Relaxed structures: LaSi on amorphous ZrO2

The learned potential PET-MAD made the oxide and the electrode by melting and quenching. DFT then relaxed the atoms toward forces of 0.1 eV/Å.

A periodic stack of oxide and electrode (La24O84Si24Zr42), relaxed in r2SCAN:
174
Lattice="10.5 0 0 0 10.5 0 0 0 26.4829" pbc="T T T"
Zr 1.343 6.074 0.27
O 3.504 7.3 0.261
Zr 9.636 9.298 0.586
Zr 10.331 2.328 0.819
O 8.22 7.715 0.754
O 3.633 0.231 0.905
Zr 7.101 1.083 0.984
O 0.787 4.221 0.98
O 5.507 2.642 1.145
O 0.54 7.775 1.137
O 0.511 0.299 1.247
O 8.288 2.817 1.412
O 5.445 8.502 1.534
O 5.182 5.612 1.714
Zr 6.968 4.431 1.77
O 8.071 9.962 1.787
O 2.907 2.523 1.906
O 2.366 6 2.161
Zr 2.182 0.152 2.39
O 2.742 8.747 2.374
Zr 7.209 8.156 2.497
Zr 4.09 7.198 2.582
O 7.785 6.018 2.731
O 0.253 2.475 2.884
Zr 1.664 4.062 2.937
O 6.267 0.963 2.981
Zr 4.723 2.472 3.142
Zr 1.08 7.604 3.195
O 9.394 8.004 3.279
O 0.284 5.626 3.394
O 6.284 3.802 3.584
O 3.349 0.913 3.917
O 5.619 7.436 3.923
O 0.905 9.638 3.888
O 3.502 4.007 3.958
O 8.984 0.743 4.265
Zr 9.098 6.09 4.303
O 2.778 7.254 4.442
O 7.469 9.095 4.434
Zr 6.976 0.679 4.915
Zr 9.908 2.479 4.9
O 8.832 4.193 4.906
Zr 9.593 9.363 4.852
O 1.173 3.616 4.968
O 5.325 2.071 5.222
O 10.496 7.391 5.465
Zr 3.866 0.639 5.792
Zr 6.695 4.038 5.769
O 7.49 6.219 5.767
Zr 6.263 7.887 5.824
Zr 2.955 3.993 5.931
O 5.507 9.987 5.931
O 7.767 2.249 6.01
O 4.853 4.637 6.33
Zr 2.588 7.671 6.375
O 10.452 1.591 6.598
O 2.594 9.757 6.591
O 3.023 2.15 6.874
O 2.388 5.671 6.897
O 4.519 7.589 6.9
Si 8.324 9.45 7.304
La 9.444 6.716 7.742
La 1.417 0.785 8.111
La 8.498 1.847 8.301
Si 6.866 4.223 8.67
La 4.129 5.575 8.653
La 5.75 9.095 9.028
Si 6.937 6.463 9.41
Si 9.545 9.557 9.362
Si 0.42 3.254 9.846
Si 0.586 5.649 10.003
Si 7.792 10.385 10.876
La 5.28 2.363 11.099
La 8.468 4.485 11.227
La 2.606 7.875 11.22
Si 5.754 7.051 11.453
La 8.863 7.498 11.56
La 0.195 0.678 11.827
Si 4.21 5.234 11.992
Si 3.284 0.291 12.178
Si 7.924 1.784 12.298
La 1.374 4.401 12.478
La 6 9.835 13.165
Si 0.934 7.32 13.688
Si 9.543 5.843 14.058
Si 3.264 6.282 14.058
Si 6.351 2.4 14.227
La 6.403 5.552 14.231
La 3.309 2.681 14.425
La 9.394 2.76 14.88
La 2.939 9.145 15.095
La 9.252 8.763 15.401
Si 7.475 0.667 15.82
Si 0.843 0.733 15.893
Si 5.109 0.915 15.91
Si 8.795 5.63 16.331
La 1.154 6.071 16.561
Si 1.237 2.941 16.931
La 4.029 5.594 17.074
Si 6.792 6.439 17.165
La 6.77 3.294 17.321
Si 0.834 9.244 17.579
Si 9.788 4.104 17.817
La 5.907 9.212 17.863
Si 3.017 8.235 18.103
La 3.031 0.896 18.21
La 9.734 1.166 18.802
La 9.092 7.68 19.117
O 6.585 3.772 19.602
O 4.448 5.128 19.648
O 5.366 10.49 19.799
Zr 6.389 6.074 19.899
O 6.954 8.263 19.962
O 0.963 7.113 20.135
O 3.426 1.946 20.221
O 0.978 0.853 20.259
O 7.915 1.502 20.353
O 1.936 4.582 20.457
O 8.388 5.518 20.478
Zr 3.122 6.466 20.524
Zr 1.295 9.265 20.453
Zr 0.084 5.357 20.677
Zr 4.929 3.213 20.805
O 10.21 3.25 20.91
Zr 8.127 3.435 21.037
O 9.047 9.493 20.989
Zr 7.025 10.25 21.02
Zr 1.708 2.652 21.368
O 5.168 6.833 21.386
Zr 3.935 10.493 21.358
O 2.974 8.573 21.596
O 5.52 1.502 21.95
O 6.376 4.078 22.089
O 3.554 3.566 22.163
O 2.474 0.93 22.528
O 10.397 5.959 22.546
O 2.864 6.109 22.54
O 0.617 8.735 22.479
O 5.52 9.562 22.484
Zr 9.237 9.257 23.047
O 8.634 3.24 23.087
O 7.737 0.283 23.161
Zr 5.582 7.588 23.211
O 1.267 3.529 23.337
O 7.635 7.931 23.314
Zr 2.07 7.742 23.508
O 10.342 0.481 23.703
Zr 3.063 4.473 23.869
Zr 5.671 0.907 23.989
Zr 6.61 4.061 24.126
Zr 10.101 4.774 24.122
O 8.072 5.447 24.068
O 5.039 5.497 24.083
O 3.944 8.243 24.211
Zr 1.788 0.495 24.402
Zr 8.893 1.684 24.391
O 4.629 2.823 24.54
O 1.707 5.989 24.718
O 3.868 0.418 24.9
O 7.002 2.21 25.007
O 1.702 9.153 25.039
O 9.331 8.734 25.126
Zr 8.092 7.068 25.332
O 9.848 3.136 25.428
O 6.018 7.539 25.43
O 9.92 6.007 25.751
O 1.74 1.883 25.882
O 6.123 10.474 26.009
O 3.347 4.451 26.055
O 6.743 4.941 26.218
Zr 4.856 5.884 26.201
Zr 4.433 9.183 26.188
O 8.978 0.805 26.315
Zr 3.69 2.207 26.414

A periodic stack of oxide and electrode (La24O84Si24Zr42), relaxed in r2SCAN:
174
Lattice="10.5 0 0 0 10.5 0 0 0 26.4795" pbc="T T T"
Zr 6.502 1.564 0.046
O 7.4 10.215 0.012
Zr 1.752 3.154 0.095
Zr 9.098 3.507 0.394
O 5.311 7.95 0.374
O 2.531 1.217 0.532
Zr 6.474 6.377 0.602
O 0.282 4.86 0.713
Zr 8.788 9.111 1.125
O 8.306 5.289 1.446
O 2.802 6.765 1.369
O 10.341 7.413 1.369
O 10.421 2.365 1.499
O 7.435 2.879 1.462
Zr 1.74 8.636 1.723
O 5.431 1.268 1.801
O 3.065 3.422 1.837
O 0.157 9.914 1.936
O 5.554 5.305 2.172
O 8.301 0.224 2.326
O 7.716 7.799 2.314
Zr 3.52 1.445 2.428
O 3.17 9.94 2.433
Zr 3.505 5.261 2.576
Zr 10.16 5.744 2.571
Zr 10.207 1.069 3.028
Zr 7.154 4.27 3.074
O 1.501 5.152 3.438
O 5.782 9.434 3.505
Zr 6.763 0.769 3.616
O 1.584 1.875 3.697
O 1.882 8.325 3.747
O 9.076 4.512 3.815
O 6.135 2.857 3.962
O 3.772 6.819 4.036
O 8.697 1.851 4.159
Zr 7.114 8.007 4.23
O 4.335 0.95 4.296
O 10.12 6.877 4.283
Zr 3.849 9.187 4.287
O 6.819 5.811 4.545
O 3.712 4.259 4.557
O 8.043 9.659 4.804
Zr 1.707 3.493 4.974
Zr 1.668 6.749 5.056
O 0.001 0.105 5.369
Zr 4.878 6.028 5.597
O 5.425 8.046 5.625
Zr 4.993 2.514 5.734
Zr 9.037 5.535 5.691
O 6.666 1.178 5.77
O 0.601 5.026 5.926
O 8.235 7.388 5.983
Zr 8.829 1.589 6.145
O 3.088 9.727 6.06
O 0.349 2.422 6.209
Zr 9.601 8.914 6.216
O 2.965 2.464 6.309
O 0.895 7.971 6.394
Zr 1.7 0.74 6.545
O 8.453 3.665 6.526
O 5.428 4.359 6.61
O 3.139 6.337 6.649
La 6.136 9.797 7.288
O 8.552 10.336 7.326
La 10.491 3.808 8.259
La 3.413 4.318 8.263
La 2.247 8.214 8.27
La 7.086 4.284 8.536
Si 5.155 1.861 8.614
Si 9.431 6.641 8.864
Si 1.406 0.925 9.204
Si 7.136 7.478 9.35
Si 3.764 0.202 9.5
La 9.265 9.781 9.613
Si 7.088 1.513 9.955
Si 5.329 6.136 10.348
Si 1.806 2.961 10.565
La 1.979 5.96 11.317
La 4.742 3.09 11.457
La 5.868 9.346 11.529
La 8.386 6.367 11.914
La 1.937 0.034 12.1
La 9.09 2.318 12.094
Si 5.197 6.392 12.715
Si 1.591 3.163 12.88
Si 9.289 9.532 12.894
Si 3.427 8.011 13.085
Si 0.324 5.128 13.78
Si 7.488 0.154 13.967
Si 3.377 1.983 14.028
Si 8.773 4.307 14.548
La 3.305 5.106 14.724
La 0.907 8.134 14.8
La 6.334 2.715 14.945
La 0.353 1.734 15.281
La 7.582 7.713 15.329
La 4.613 9.689 15.371
Si 3.727 2.127 16.348
Si 7.466 0.309 16.408
Si 7.736 4.717 16.66
La 0.298 5.152 17.046
Si 9.651 10.081 17.073
Si 2.756 7.249 17.248
Si 9.768 7.833 17.489
Si 2.186 2.737 18.014
La 4.568 4.743 18.082
Si 4.854 8.159 18.085
La 2.006 10.055 18.235
La 9.031 2.391 18.615
La 5.324 1.084 18.712
La 7.427 6.603 18.958
O 10.486 4.084 19.319
Zr 9.578 9.102 19.887
O 5.205 3.246 19.956
Zr 2.627 7.005 20.03
O 7.962 4.14 20.136
O 8.967 0.633 20.247
O 3.705 10.494 20.223
O 3.516 5.213 20.311
O 1.143 9.159 20.328
O 9.24 6.858 20.561
O 7.559 8.702 20.551
Zr 5.506 9.127 20.64
Zr 3.255 3.247 20.871
Zr 9.814 4.947 20.915
O 1.133 6.108 21.157
O 6.346 6.429 21.211
O 6.191 0.519 21.349
O 3.781 8.107 21.417
Zr 6.392 4.169 21.52
O 1.962 1.637 21.612
Zr 2.493 10.011 21.777
Zr 8.194 0.605 22.099
Zr 8.138 7.305 22.265
O 4.634 2.845 22.387
O 9.267 9.296 22.419
O 8.185 5.106 22.5
O 7.256 2.577 22.649
O 2.451 4.058 22.796
O 0.027 4.226 22.802
Zr 5.001 7.052 22.858
O 1.651 8.223 22.914
O 9.67 1.763 22.967
O 3.858 0.104 23.198
O 5.522 5.068 23.159
Zr 1.389 6.047 23.174
Zr 1.173 2.387 23.348
Zr 5.487 1.246 23.375
O 9.816 7 23.666
O 6.801 7.641 23.735
Zr 8.769 3.526 23.798
O 3.336 6.162 23.791
O 7.033 10.459 23.779
O 1.349 0.191 23.886
Zr 0.122 9.009 23.922
Zr 4.123 4.092 24.311
O 4.448 8.302 24.468
O 2.74 2.287 24.747
O 5.492 2.675 25.003
O 0.189 3.002 25.215
O 1.288 6.739 25.22
Zr 6.306 8.967 25.241
Zr 3.029 0.149 25.278
O 8.787 4.947 25.315
O 5.055 0.259 25.5
O 8.116 2.385 25.479
O 2.836 4.658 25.842
O 5.163 5.62 25.764
Zr 3.438 6.969 25.803
O 9.983 8.881 25.784
Zr 9.895 6.593 25.885
O 7.891 7.573 26.168
O 2.512 8.951 26.275

A periodic stack of oxide and electrode (La24O84Si24Zr42), relaxed in r2SCAN:
174
Lattice="10.5 0 0 0 10.5 0 0 0 27.4244" pbc="T T T"
O 5.747 5.444 0.126
Zr 3.999 4.197 0.205
O 1.678 8.441 0.248
Zr 7.675 2.233 0.315
O 9.455 8.442 0.317
O 9.475 3.322 0.371
O 8.736 0.434 0.791
O 0.82 1.216 0.793
O 6.08 0.306 1.125
O 8.329 5.691 1.06
O 3.326 0.111 1.324
O 3.499 5.799 1.412
O 0.326 6.071 1.512
O 7.126 8.215 1.633
O 1.295 3.651 1.699
Zr 5.448 6.793 1.661
O 4.35 8.402 1.792
Zr 9.072 7.411 2.027
Zr 2.452 1.908 2.138
O 7.387 3.183 2.12
O 4.074 3.355 2.161
Zr 9.554 4.245 2.245
Zr 2.075 8.98 2.163
Zr 9.978 0.34 2.452
Zr 2.085 5.236 2.869
Zr 5.144 9.977 2.939
O 10.443 8.706 2.975
O 1.499 0.292 3.157
O 9.88 2.362 3.211
Zr 5.739 2.648 3.25
O 2.108 7.223 3.273
O 8.679 5.818 3.436
O 4.098 1.17 3.483
O 5.763 6.237 3.487
O 6.558 0.916 3.821
O 0.303 4.727 3.998
O 3.448 9.232 4.09
O 2.194 2.67 4.205
O 8.965 10.322 4.209
O 6.125 9.017 4.449
O 2.934 5.304 4.728
Zr 2.554 0.439 5.048
O 5.627 3.515 4.959
Zr 0.26 2.815 5.074
Zr 6.331 7.124 5.17
Zr 2.687 7.477 5.199
O 8.472 7.755 5.166
Zr 9.388 5.869 5.295
Zr 10.201 9.087 5.38
Zr 7.353 10.368 5.473
O 0.592 0.919 5.598
O 0.495 7.042 5.658
Zr 3.403 3.635 5.866
O 9.114 3.829 5.928
O 1.761 9.184 5.93
O 4.484 7.029 6.057
O 3.604 1.603 6.287
O 7.274 5.681 6.29
O 7.185 1.56 6.581
Zr 7.075 3.612 6.615
O 1.524 3.603 6.651
O 9.031 9.848 6.774
O 4.818 3.943 7.31
Si 5.826 9.149 7.869
La 4.974 1.488 8.235
La 5.287 6.046 8.32
La 8.595 0.571 8.665
La 0.828 3.387 8.955
Si 7.525 3.46 9.359
Si 2.324 5.824 10.036
La 3.237 8.772 10.046
Si 2.621 1.323 10.134
Si 6.381 9.667 10.177
Si 7.278 5.501 10.506
La 9.992 7.212 10.512
Si 0.644 10.33 10.517
Si 6.657 1.639 10.95
La 4.45 3.825 11.433
Si 4.414 0.691 11.509
Si 0.877 4.696 11.601
La 6.06 7.432 12.365
La 8.493 3.69 12.581
Si 1.095 9.048 12.591
La 8.789 10.338 12.571
La 1.551 1.822 12.949
Si 3.456 9.274 13.233
La 2.442 6.343 13.451
La 5.461 1.103 14.344
Si 5.608 4.809 14.279
Si 7.093 9.057 14.55
La 9.25 6.808 14.657
Si 9.43 1.67 14.912
Si 10.441 3.888 15.166
La 1.468 9.867 15.559
La 3.085 3.87 16.008
La 5.073 7.506 16.053
Si 1.762 6.794 16.533
La 7.541 3.632 16.608
Si 0.45 2.241 16.882
La 8.099 10.048 17.148
Si 10.222 7.911 17.175
Si 5.261 1.783 17.363
Si 7.837 6.668 17.431
Si 4.79 10.09 18.249
La 0.083 5.013 18.673
Si 9.475 1.869 18.781
La 1.765 8.607 19.169
La 2.742 2.206 19.334
Si 8.975 7.667 19.288
La 6.031 7.609 19.73
La 6.838 1.41 20.153
O 1.469 6.358 20.216
O 2.067 0.181 20.545
O 3.78 4.645 20.637
O 1.027 2.958 20.834
O 3.779 8.023 20.753
O 4.541 1.759 21.04
O 10.371 9.093 20.971
Zr 0.083 0.591 21.081
Zr 4.073 10.137 21.053
O 6.788 3.584 21.187
Zr 2.987 6.296 21.553
Zr 10.457 7.039 21.569
O 6.07 9.739 21.594
O 9.67 5.064 21.705
Zr 8.096 9.008 21.922
Zr 4.824 3.602 21.951
O 6.663 6.495 21.952
Zr 7.85 4.622 22.544
O 8.934 0.257 22.58
Zr 0.45 3.511 22.61
O 1.744 7.809 22.632
O 0.864 1.38 22.913
O 1.599 5.171 22.864
O 9.275 7.697 23.059
O 4.163 5.688 23.164
O 3.51 10.333 23.158
O 3.494 2.975 23.359
O 9.02 3.084 23.401
O 6.118 4.093 23.588
O 6.581 1.296 23.676
Zr 5.9 6.777 23.761
O 7.002 8.647 23.829
Zr 2.441 1.373 24.184
O 4.431 8.181 24.197
Zr 5.449 10.063 24.155
Zr 8.686 1.177 24.427
O 7.684 5.932 24.408
Zr 2.359 8.5 24.382
Zr 2.741 4.787 24.618
O 1.389 3.186 24.778
Zr 8.944 7.769 25.018
Zr 5.884 2.737 25.107
O 4.403 1.221 25.201
O 2.46 6.708 25.341
O 0.457 8.255 25.405
O 2.042 10.312 25.488
O 4.397 4.197 25.594
O 8.826 9.749 25.614
O 10.208 1.46 25.807
O 7.249 1.109 26.059
O 7.502 3.601 26.071
O 9.703 6.085 26.091
O 5.519 9.65 26.239
O 7.281 7.562 26.337
Zr 7.682 5.523 26.646
O 1.951 4.743 26.737
Zr 0.968 6.672 26.923
Zr 0.231 10.01 26.885
Zr 0.824 2.851 26.964
Zr 4.509 0.703 27.234
O 5.508 2.557 27.341
Zr 7.376 9.465 27.29
O 2.927 2.336 27.359

A periodic stack of oxide and electrode (La24O84Si24Zr42), relaxed in r2SCAN:
174
Lattice="10.5 0 0 0 10.5 0 0 0 27.2745" pbc="T T T"
O 5.508 3.937 0.126
O 8.153 3.235 0.214
Zr 7.468 5.376 0.206
Zr 10.392 7.561 0.218
Zr 3.151 9.977 0.231
Zr 7.033 8.741 0.347
O 7.614 0.208 0.439
Zr 6.355 1.878 0.395
O 2.074 5.888 0.372
Zr 4.009 5.315 0.863
O 10.027 1.565 1.18
O 0.113 4.028 1.201
O 8.305 7.416 1.277
O 2.28 0.893 1.55
O 10.204 9.288 1.596
O 3.008 3.787 1.666
O 4.937 1.334 1.841
O 3.123 8.74 1.769
O 5.761 9.098 1.903
O 5.396 6.25 2.039
O 0.182 6.767 2.146
O 7.794 4.802 2.164
Zr 8.987 3.064 2.296
O 7.252 1.996 2.367
Zr 1.297 5.075 2.424
Zr 0.589 0.393 2.64
Zr 3.374 2.177 2.885
O 3.03 6.188 3.07
Zr 4.298 7.968 3.139
Zr 6.313 0.278 3.156
Zr 9.369 7.992 3.227
O 8.123 9.7 3.406
Zr 6.499 5.295 3.601
O 9.723 1.63 3.713
O 4.953 3.827 3.81
O 10.038 4.257 3.784
O 1.825 1.372 4.04
O 2.16 3.906 4.141
O 7.815 6.858 4.161
O 4.614 1.191 4.341
O 0.095 9.513 4.322
O 5.595 9.187 4.462
O 3.045 8.799 4.725
O 5.186 6.519 4.771
O 10.322 7.022 4.884
O 7.149 1.158 4.956
Zr 0.51 2.779 4.96
Zr 3.543 5.194 4.999
O 7.324 4.129 5.099
Zr 8.883 0.148 5.166
Zr 5.753 2.671 5.432
Zr 9.174 5.494 5.609
Zr 6.713 7.884 5.807
Zr 1.379 8.25 5.808
O 2.365 6.432 6.036
Zr 4.275 10.137 5.952
O 10.03 1.432 6.259
O 0.193 4.245 6.313
O 8.21 9.128 6.27
O 4.304 3.919 6.412
O 7.705 6.418 6.812
O 5.13 1.338 6.854
O 5.32 8.687 7.049
Si 2.357 10.22 7.832
La 1.422 5.398 8.007
La 10.332 1.185 8.528
La 3.913 2.433 8.527
La 8.753 7.204 8.778
Si 1.106 8.46 8.89
La 4.74 8.718 9.342
Si 9.661 4.077 9.545
Si 1.306 3.202 10.394
Si 5.743 1.126 10.54
Si 7.403 9.819 10.453
Si 3.134 4.783 10.59
Si 9.837 9.413 10.671
Si 8.374 5.149 11.154
La 2.283 0.083 11.443
La 8.978 1.784 11.705
La 0.692 6.628 11.708
La 5.852 3.874 12.174
Si 4.468 7.982 12.422
La 7.742 7.646 12.645
Si 3.496 5.912 12.738
Si 0.005 9.556 12.976
La 5.689 0.026 13.338
La 2.415 3.262 13.311
Si 9.239 4.604 13.306
Si 8.121 2.717 14.361
Si 10.005 8.089 14.719
Si 7.357 5.164 14.758
La 2.482 8.385 14.779
Si 3.03 0.809 15.174
La 10.277 0.836 15.567
La 4.48 5.657 15.666
La 5.721 2.484 16.082
La 0.092 5.177 16.08
La 7.437 8.667 16.22
Si 2.451 2.894 16.275
Si 4.749 10.105 16.424
Si 7.434 5.63 17.096
Si 2.382 6.913 17.541
Si 0.898 2.422 17.965
La 1.962 9.982 18.269
Si 5.988 4.347 18.518
Si 8.496 10.27 18.614
La 5.044 7.685 18.929
La 8.786 3.104 19.043
La 5.519 1 19.235
La 2.973 4.336 19.209
La 8.823 7.153 19.463
O 3.901 9.775 19.637
O 3.136 2.312 20.636
O 1.513 10.248 20.643
O 6.922 6.599 20.855
Zr 1.067 1.755 20.973
O 7.371 2.356 21.041
O 10.354 3.337 20.984
O 6.06 9.609 21.124
Zr 7.901 0.309 21.213
O 1.994 5.299 21.329
O 10.34 7.273 21.27
O 4.34 7.596 21.305
O 4.606 4.539 21.377
Zr 6.771 4.456 21.364
Zr 10.473 5.209 21.742
Zr 3.776 9.607 21.669
O 9.885 0.68 21.892
Zr 0.154 9.194 21.933
O 8.377 8.986 22.24
Zr 6.486 7.904 22.303
Zr 3.538 6.041 22.405
Zr 3.946 2.807 22.454
O 4.388 0.803 22.633
O 8.394 4.807 22.645
O 2.117 8.964 22.708
O 1.862 2.169 22.886
O 6.034 3.314 23.223
O 7.053 0.443 23.444
O 5.432 6.295 23.458
O 4.93 8.945 23.572
O 3.394 4.418 23.775
O 0.308 5.482 23.801
O 10.434 9.191 24.007
Zr 7.836 2.272 24.112
O 7.769 7.351 24.061
O 2.918 6.997 24.161
Zr 8.363 9.4 24.403
Zr 8.848 5.602 24.476
Zr 5.144 0.32 24.684
Zr 2.065 1.968 24.843
O 4.082 2.279 24.759
Zr 1.87 8.734 24.785
O 9.294 3.438 24.878
O 2.871 0.056 25.031
Zr 5.254 4.032 25.094
O 8.8 0.757 25.212
Zr 5.094 7.475 25.165
O 7.071 4.851 25.386
Zr 2.01 5.573 25.438
O 6.44 2.115 25.524
O 6.417 9.241 25.567
O 0.825 7.173 25.702
O 1.539 3.676 25.857
O 4.103 5.568 26.009
O 0.67 1.323 26.099
O 3.64 8.399 26.198
O 8.936 8.706 26.377
O 9.25 5.787 26.605
Zr 10.157 3.026 26.729
O 4.823 0.501 26.761
O 6.237 6.962 26.836
O 1.187 9.377 26.821
Zr 9.801 0.058 27.012

A periodic stack of oxide and electrode (La24O84Si24Zr42), relaxed in r2SCAN:
174
Lattice="10.5 0 0 0 10.5 0 0 0 26.4476" pbc="T T T"
O 1.42 5.888 0.071
Zr 2.414 7.832 0.142
Zr 7.265 8.033 0.05
Zr 2.013 2.209 0.196
Zr 7.54 2.867 0.338
Zr 9.87 10.244 0.421
Zr 10.045 5.052 0.522
O 0.588 8.577 0.565
O 5.905 9.523 0.739
O 3.443 3.741 0.827
O 8.674 6.563 0.91
O 5.989 1.554 1.143
O 3.726 6.428 1.105
O 3.494 1.107 1.285
O 8.616 1.273 1.279
O 0.9 3.594 1.422
O 6.005 4.084 1.384
O 0.848 1.012 1.52
O 6.189 6.824 1.557
O 8.353 9.112 1.646
O 3.184 8.941 1.758
O 8.687 3.975 1.99
Zr 2.305 5.194 2.06
Zr 6.995 0.164 2.319
Zr 4.568 2.606 2.462
O 0.368 6.019 2.502
Zr 7.191 5.358 2.621
Zr 4.649 7.78 2.634
Zr 9.98 8.088 2.559
Zr 10.032 2.241 2.692
Zr 2.365 0.057 2.866
O 6.109 9.081 3.321
O 3.76 4.339 3.363
O 1.015 9.008 3.529
O 5.84 1.377 3.635
O 3.077 1.851 3.672
O 2.993 6.864 3.68
O 8.523 1.129 3.858
O 0.747 1.063 4.019
O 0.317 3.599 4.03
O 8.344 6.333 4.045
O 6.685 4.12 4.125
O 5.644 6.619 4.171
O 8.969 8.897 4.43
Zr 10.235 5.51 4.543
O 3.465 9.673 4.467
Zr 7.121 8.134 4.875
Zr 3.89 5.516 5.096
Zr 9.945 0.05 5.247
Zr 1.848 2.559 5.258
Zr 2.093 8.284 5.259
Zr 6.911 1.434 5.462
O 0.698 6.79 5.644
O 2.257 4.477 5.797
Zr 7.149 5.01 5.886
O 6.417 9.742 5.92
O 9.163 4.675 6.089
Zr 4.457 0.007 6.258
O 0.869 9.556 6.305
O 0.405 1.798 6.443
O 3.337 7.05 6.412
O 3.205 1.613 6.472
O 6.964 7.012 6.528
O 8.535 0.674 6.581
O 7.023 3.048 6.624
O 5.143 4.941 6.581
La 9.219 2.91 7.777
La 1.428 5.912 7.844
La 1.58 0.48 8.16
La 4.943 2.911 8.176
La 5.216 6.962 8.218
La 7.41 10.025 8.479
Si 4.443 10.098 9.015
Si 8.929 6.133 9.129
Si 1.97 3.492 9.453
Si 7.031 4.737 9.728
Si 2.836 8.486 10.021
Si 9.687 0.904 10.15
Si 7.536 2.264 10.368
Si 7.375 7.136 10.606
Si 5.511 1.128 10.814
La 10.271 8.307 10.826
La 3.651 5.553 11.174
La 10.015 4.131 11.258
La 2.268 1.294 11.561
La 5.387 8.91 11.955
Si 2.446 8.365 12.529
Si 1.084 6.343 12.784
La 8.493 0.726 13
Si 8.165 7.618 12.964
La 5.485 3.176 13.249
Si 2.069 4.081 13.487
Si 6.473 6.014 13.507
Si 0.358 2.443 13.778
La 9.521 5.193 14.718
La 2.447 0.106 14.766
La 3.457 6.508 14.843
La 0.021 8.628 14.827
Si 6.16 0.866 15.016
La 6.574 8.406 15.432
Si 4.422 2.086 15.878
Si 6.633 5.51 15.954
Si 8.283 0.216 16.119
Si 10.223 1.629 16.07
Si 4.808 4.26 16.571
La 1.861 3.654 16.711
Si 1.046 6.614 16.842
Si 2.517 8.495 17.047
La 7.221 2.737 17.618
La 4.591 0.05 18.107
Si 7.676 9.575 18.134
La 8.675 6.569 18.245
La 4.701 6.66 18.538
La 0.256 10.166 18.58
O 5.645 1.964 19.174
O 2.32 0.584 19.684
O 8.345 4.387 19.732
O 6.824 6.882 19.899
O 1.438 3.953 20.028
O 10.121 6.658 20.048
O 4.905 4.909 20.313
O 10.102 1.326 20.354
O 3.048 6.905 20.453
Zr 3.038 8.964 20.617
O 4.742 10.178 20.607
Zr 6.6 8.92 20.654
O 0.961 9.018 20.668
Zr 1.494 1.958 20.863
Zr 10.11 4.776 20.884
Zr 3.027 4.969 20.967
Zr 6.839 5.152 21.003
Zr 5.362 1.573 21.076
O 3.433 2.72 21.365
O 6.774 3.027 21.614
Zr 10.3 7.828 21.739
O 7.019 0.344 21.783
Zr 8.713 1.929 21.75
O 8.444 8.644 21.924
O 8.677 5.8 22.08
O 0.092 3.257 22.222
O 5.646 8.045 22.255
O 0.798 6.058 22.357
O 3.153 9.176 22.712
O 1.708 1.297 22.873
O 2.926 4.736 22.939
O 6.343 5.21 23.004
O 4.988 1.857 23.168
O 9.155 0.72 23.432
Zr 3.221 2.764 23.546
O 8.395 3.335 23.553
O 0.452 8.739 23.578
Zr 7.821 9.687 23.596
Zr 6.34 3.251 23.777
Zr 4.592 8.163 23.915
Zr 8.129 5.717 24.011
Zr 1.8 10.057 24.013
Zr 10.19 2.41 24.16
Zr 1.493 5.562 24.234
O 7.855 7.613 24.479
O 5.834 9.73 24.464
O 2.895 6.94 24.66
O 4.577 3.949 24.786
O 1.574 3.47 24.855
O 9.986 5.503 24.86
O 3.337 1.45 25.172
O 6.625 1.787 25.261
O 0.684 0.809 25.421
O 3.28 9.363 25.405
O 7.038 4.582 25.529
O 5.503 7.025 25.478
O 8.357 9.708 25.609
Zr 5.051 0.48 25.957
O 9.446 3.186 26.029
Zr 5.025 5.181 26.309
